Relaxed structures: amorphous Fe56B31Sc13

A learned potential made each cell by melting and quenching, and DFT then relaxed it at 0 K.

A cell of the glass, with its volume free (31 B, 56 Fe and 13 Sc atoms), relaxed in r2SCAN:
100
Lattice="10.3297 0 0 0 10.3297 0 0 0 10.3297" pbc="T T T"
B 8.43 1.823 0.066
B 3.644 3.489 0.116
B 5.484 3.039 0.187
Fe 7.391 5.74 0.21
Sc 4.664 7.724 0.238
B 1.123 6.238 0.31
Fe 9.518 8.953 0.285
B 7.918 0.089 0.551
Fe 4.21 1.528 0.676
Fe 3.027 5.421 0.739
Fe 9.582 6.518 0.997
B 6.465 4.126 1.2
Fe 7.453 7.809 1.348
Sc 1.749 8.364 1.283
Fe 5.788 9.812 1.276
Fe 9.663 0.856 1.426
B 3.642 10.012 1.462
Sc 9.125 3.753 1.649
Sc 1.844 2.45 1.67
Sc 6.776 1.747 1.927
Fe 4.55 3.576 2.001
Fe 5.439 5.863 2.158
Fe 1.309 5.83 2.27
B 3.314 6.763 2.366
Fe 8.063 9.632 2.716
Fe 4.127 8.667 2.937
B 2.591 9.968 2.918
Fe 4.243 1.045 3.015
Fe 9.814 7.835 2.971
B 0.729 4.139 3.2
Fe 6.952 4.092 3.181
Fe 0.454 10.098 3.18
B 10 5.655 3.299
Fe 7.989 6.161 3.294
Fe 3.178 4.94 3.446
B 5.875 9.942 3.4
Fe 6.171 7.848 3.465
B 9.014 0.881 3.562
B 8.396 2.427 3.748
B 2.041 0.933 3.796
B 4.326 6.796 3.787
Fe 0.246 2.212 3.888
Fe 5.03 3.067 4.234
B 8.134 8.061 4.16
Fe 2.623 2.749 4.434
Fe 9.173 4.155 4.437
Sc 2.046 7.71 4.401
Fe 6.958 0.989 4.524
Fe 5.751 5.563 4.566
B 6.949 9.304 4.691
B 7.252 3.037 4.858
Fe 1.181 4.762 5.063
Fe 9.319 9.477 5.196
Sc 3.935 10.287 5.373
Fe 1.075 0.751 5.651
Sc 9.592 6.636 5.685
Fe 4.739 7.638 5.683
B 0.923 2.811 5.939
Fe 7.148 7.564 5.943
Fe 7.482 4.67 6.045
Sc 3.727 4.798 6.11
Sc 8.844 1.758 6.231
Sc 5.782 2.26 6.583
B 5.796 6.127 6.606
Fe 0.853 8.505 6.749
Fe 9.856 4.216 6.791
B 2.975 8.194 6.796
Fe 6.9 9.824 6.784
Fe 2.87 2.279 6.861
B 1.541 3.954 7.165
Fe 1.602 6.17 7.24
B 10.25 10.273 7.25
Fe 2.221 10.327 7.652
Fe 8.817 8.559 7.815
Fe 0.506 1.999 7.908
B 8.162 3.781 7.895
Fe 4.702 9.098 7.867
B 4.064 0.954 7.976
Fe 6.14 4.692 8.016
Fe 4.03 6.627 8.047
Fe 8.492 5.868 8.2
Fe 6.465 7.189 8.315
Fe 4.597 2.907 8.671
Fe 2.965 4.498 8.67
B 0.392 9.265 8.686
B 8.901 2.473 8.812
Fe 2.35 8.278 8.791
Fe 9.151 0.388 9.026
Fe 0.169 7.183 9.019
Sc 6.328 1.027 9.205
Fe 2.407 2.096 9.265
Sc 0.286 4.394 9.329
B 2.181 6.307 9.32
Fe 7.08 9.023 9.582
Fe 7.322 3.496 9.73
B 8.405 7.39 9.659
Fe 3.581 10.091 9.734
Fe 1.199 0.267 10.079
B 10.247 2.044 10.051
Fe 5.152 5.046 10.091

A cell of the glass, with its volume free (31 B, 56 Fe and 13 Sc atoms), relaxed in r2SCAN:
100
Lattice="10.3238 0 0 0 10.3238 0 0 0 10.3238" pbc="T T T"
B 1.639 1.271 0.333
Fe 4.022 5.687 0.261
Fe 7.531 7.029 0.48
Fe 10.087 2.228 0.571
B 0.357 8.333 0.556
Fe 6.393 9.419 0.605
Sc 3.508 3.126 0.791
Fe 6.294 5.104 0.984
B 2.002 5.285 0.985
Fe 3.809 8.276 0.955
Fe 0.025 0.026 1.149
B 8.887 5.407 1.069
Fe 3.608 0.321 1.165
Sc 7.694 2.993 1.534
Fe 0.409 6.462 1.567
Fe 8.068 0.384 1.943
Fe 5.792 7.297 2.034
B 4.571 5.146 2.104
Fe 2.952 6.497 2.291
Fe 5.558 1.012 2.393
Sc 8.837 8.197 2.355
B 4.933 9.286 2.413
B 9.547 1.586 2.626
Sc 0.102 4.086 2.733
Sc 1.678 8.822 2.715
B 6.622 9.331 2.721
Sc 1.704 1.444 2.913
Fe 5.374 3.4 2.998
Fe 7.987 5.643 2.954
B 3.772 10.183 3.333
Fe 5.563 5.617 3.789
Fe 0.551 6.675 3.876
Sc 2.869 4.647 3.978
Fe 4.3 7.88 3.964
B 7.711 9.608 4
B 6.973 4.098 4.093
Fe 9.62 10.253 4.06
B 9.983 2 4.212
Fe 6.705 7.866 4.34
Sc 7.255 1.694 4.427
B 2.438 7.219 4.379
B 9.31 5.725 4.543
Fe 5.532 10.003 4.537
Fe 8.867 3.701 4.797
Sc 3.761 1.768 5.034
Fe 8.978 7.838 5.106
Fe 1.141 2.931 5.184
Fe 3.042 9.449 5.236
B 0.516 4.933 5.306
Fe 7.448 5.69 5.409
B 1.678 6.203 5.512
Fe 1.138 0.576 5.64
B 5.617 6.685 5.573
Fe 0.969 8.366 5.616
Fe 3.618 6.474 5.938
B 9.741 9.737 6.039
Fe 7.59 9.738 6.14
Fe 9.24 1.483 6.191
Sc 5.254 4.065 6.193
B 9.274 5.08 6.207
B 7.157 7.546 6.392
Fe 5.424 0.818 6.815
Fe 2.546 4.265 6.786
B 1.856 2.205 6.943
B 7.374 1.525 6.994
Fe 7.791 3.674 7
Sc 4.932 8.601 6.979
Fe 10.247 3.485 7.164
Fe 2.883 0.423 7.513
Fe 5.913 6.12 7.518
Fe 8.348 6.154 7.611
Fe 9.384 8.406 7.569
Sc 0.753 6.077 7.715
Fe 2.054 8.533 7.711
B 6.212 2.319 8.031
Fe 4.101 2.341 8.189
Fe 3.57 6.224 8.244
Sc 0.203 0.617 8.419
Fe 7.24 8.101 8.485
Fe 7.134 0.116 8.555
B 3.655 4.225 8.807
Fe 8.16 2.295 8.924
Fe 1.788 2.912 8.895
B 10.041 3.088 9.104
Fe 5.805 4.086 9.076
B 0.454 8.392 9.088
B 6.91 5.941 9.244
B 3.461 8.159 9.177
Fe 4.482 10.014 9.272
B 2.908 1.132 9.521
Fe 8.451 4.567 9.495
B 2.289 4.918 9.579
Fe 5.336 7.348 9.666
Fe 9.538 6.826 9.766
Fe 8.83 9.15 10.002
Fe 1.899 7.056 10.077
Fe 1.971 9.547 10.055
Fe 5.89 1.526 10.199
B 8.175 0.815 10.32
Fe 0.37 4.6 10.304

A cell of the glass, with its volume free (31 B, 56 Fe and 13 Sc atoms), relaxed in r2SCAN:
100
Lattice="10.3787 0 0 0 10.3787 0 0 0 10.3787" pbc="T T T"
Fe 6.1 7.833 0.094
B 4.52 0.595 0.17
B 9.245 1.087 0.193
Fe 6.95 5.283 0.169
Fe 10.347 9.782 0.244
Fe 4.448 5.779 0.385
B 6.08 10.051 0.38
Sc 9.961 5.611 0.462
Fe 4.926 2.622 0.712
Fe 8.942 3.19 0.78
B 2.994 7.231 0.77
Fe 7.281 1.501 0.958
Fe 4.221 9.131 1.022
B 3.349 4.034 1.17
B 6.723 3.5 1.275
Fe 1.352 3.635 1.313
Fe 8.127 9.612 1.316
B 10.022 8.028 1.371
Fe 8.102 7.18 1.464
Fe 0.256 1.327 1.751
B 6.122 6.341 1.819
Sc 3.1 1.484 2.091
Fe 2.265 5.716 2.123
Fe 5.069 4.514 2.274
Sc 1.791 8.823 2.292
Fe 7.696 4.998 2.425
Fe 4.281 7.122 2.449
Fe 6.004 0.165 2.519
B 7.88 2.988 2.498
Fe 6.398 8.271 2.65
Fe 0.097 6.683 3.008
Fe 8.608 1.232 3.087
Fe 9.597 9.121 3.072
Fe 5.911 2.459 3.153
Sc 10.218 3.791 3.433
Fe 4.12 9.329 3.624
B 7.755 9.676 3.756
Fe 5.786 5.873 4.018
Fe 0.727 0.554 4.144
B 5.081 0.659 4.293
B 5.235 7.696 4.273
Sc 3.003 3.891 4.393
Fe 7.645 3.408 4.465
Sc 8.202 6.91 4.467
B 2.256 9.456 4.524
B 9.114 0.033 4.727
Fe 3.056 0.949 4.691
B 5.544 4.05 4.667
Fe 6.168 9.246 4.915
Sc 3.071 7.145 5.008
Fe 7.082 1.001 5.114
Fe 0.399 8.437 5.1
Fe 0.689 5.928 5.302
Fe 9.58 2.077 5.38
B 1.502 1.945 5.506
Fe 5.048 2.279 5.504
B 6.895 5.018 5.533
Fe 9.2 4.626 5.99
Fe 8.315 9.052 6.067
B 10.179 10.214 6.088
Fe 4.59 10.305 6.337
Fe 1.996 10.06 6.439
Fe 0.998 3.583 6.455
B 2.295 5.275 6.527
Fe 7.427 3.265 6.86
Fe 9.317 7.019 6.937
B 6.605 9.994 6.859
B 7.646 5.6 6.985
Sc 5.889 7.493 6.991
Fe 8.503 0.837 7.075
Sc 4.883 4.287 7.095
Fe 3.007 2.096 7.216
Fe 0.511 1.301 7.358
B 9.521 2.984 7.35
Sc 1.684 7.591 7.521
Fe 6.06 1.492 7.647
B 3.625 8.997 7.551
B 2.397 4.205 7.893
Fe 0.469 5.324 7.974
Fe 10.173 9.24 7.957
Fe 3.538 5.974 8.069
B 6.742 5.228 8.403
Fe 8.687 4.5 8.66
B 10.061 7.174 8.838
Fe 5.04 9.917 8.759
Fe 8.461 2.11 8.995
Fe 7.958 6.849 8.97
Sc 7.741 9.696 9.039
B 10.018 0.608 9.058
B 4.475 1.704 9.127
B 5.492 6.161 9.05
Sc 0.721 2.88 9.348
Fe 3.862 7.816 9.324
Sc 2.319 0.01 9.351
Fe 6.417 3.271 9.38
Fe 3.358 3.371 9.488
B 6.067 1.157 9.736
Fe 2.194 5.43 9.925
Fe 1.216 7.741 10.203
B 9.369 7.977 10.177

A cell of the glass, with its volume free (31 B, 56 Fe and 13 Sc atoms), relaxed in r2SCAN:
100
Lattice="10.36 0 0 0 10.36 0 0 0 10.36" pbc="T T T"
Fe 5.349 0.67 0.045
B 7.333 0.086 0.062
Sc 0.497 5.575 0.125
Sc 5.629 8.588 0.071
Fe 3.461 2.265 0.318
Fe 3.431 4.771 0.312
Fe 0.241 9.709 0.333
Fe 8.881 3.839 0.828
Fe 1.212 3.13 0.869
Sc 6.281 5.511 0.876
B 0.983 7.852 0.921
B 4.149 6.84 0.99
Sc 8.613 7.664 1.071
B 8.651 10.242 1.101
Fe 7.422 1.906 1.214
B 3.676 0.507 1.314
Fe 3.079 8.914 1.485
Fe 1.732 0.806 1.611
B 4.709 3.568 1.579
Fe 2.382 6.699 1.869
Fe 9.81 1.479 2.042
B 1.884 4.813 2.088
B 4.862 9.937 2.053
Fe 6.816 10.003 2.072
Fe 5.17 1.683 2.369
Fe 2.902 3.113 2.577
Fe 4.129 5.288 2.625
Fe 1.025 9.115 2.625
B 8.416 3.193 2.704
Fe 5.019 7.909 2.716
Fe 6.412 3.645 2.855
Fe 0.049 3.859 2.854
Fe 8.465 5.321 2.937
Fe 9.047 9.464 2.917
B 1.136 2.149 3.08
Sc 0.327 6.69 3.316
B 7.035 8.613 3.491
Fe 6.679 6.553 3.723
B 8.48 7.65 3.693
Sc 3.35 0.081 3.965
Fe 3.004 7.328 3.96
Sc 8.206 1.246 4.247
B 5.905 2.071 4.232
Fe 0.721 0.501 4.25
Fe 5.906 10.287 4.347
B 2.175 2.295 4.422
Fe 4.201 3.008 4.57
B 9.755 4.697 4.6
B 1.601 8.782 4.607
Sc 2.154 4.769 4.803
Fe 4.796 5.54 4.787
Fe 9.944 8.763 5.024
Fe 0.137 2.735 5.129
Fe 8.791 6.391 5.238
Fe 5.117 8.099 5.292
Sc 7.226 4.147 5.4
B 3.038 8.507 5.629
Fe 7.596 8.608 5.589
B 6.631 6.615 5.754
B 3.4 6.75 5.985
Fe 1.265 7.294 6.221
Fe 9.694 0.495 6.291
Fe 5.942 1.767 6.262
Fe 2.302 1.852 6.394
Fe 1.74 9.816 6.514
Fe 4.242 10.121 6.567
B 7.68 0.566 6.661
Fe 4.342 3.621 6.848
B 9.536 7.509 6.841
B 6.309 9.963 6.874
Sc 10.022 4.887 7.041
Fe 5.128 5.905 7.006
B 10.296 9.028 7.06
B 0.367 2.365 7.21
Fe 8.588 2.343 7.359
Fe 7.799 6.469 7.396
Fe 5.911 8.022 7.686
Fe 3.433 8.059 7.665
Fe 6.604 3.728 7.996
Sc 2.596 5.44 8.038
Fe 4.414 1.624 8.19
Fe 0.375 0.486 8.322
B 5.256 9.983 8.37
Sc 8.323 9.139 8.456
Fe 6.909 1.209 8.685
Fe 2.011 2.635 8.682
B 6.336 5.699 8.696
Fe 0.75 8.058 8.662
B 4.918 4.749 8.848
B 3.896 3.442 9
Fe 10.134 3.131 9.174
Fe 8.31 5.069 9.263
Fe 4.665 6.677 9.339
Sc 2.776 10.169 9.299
B 7.957 2.94 9.444
B 7.132 7.024 9.37
Fe 9.05 1.208 9.921
Fe 2.621 7.431 9.952
B 0.873 1.392 10.136
Fe 5.736 3.033 10.169
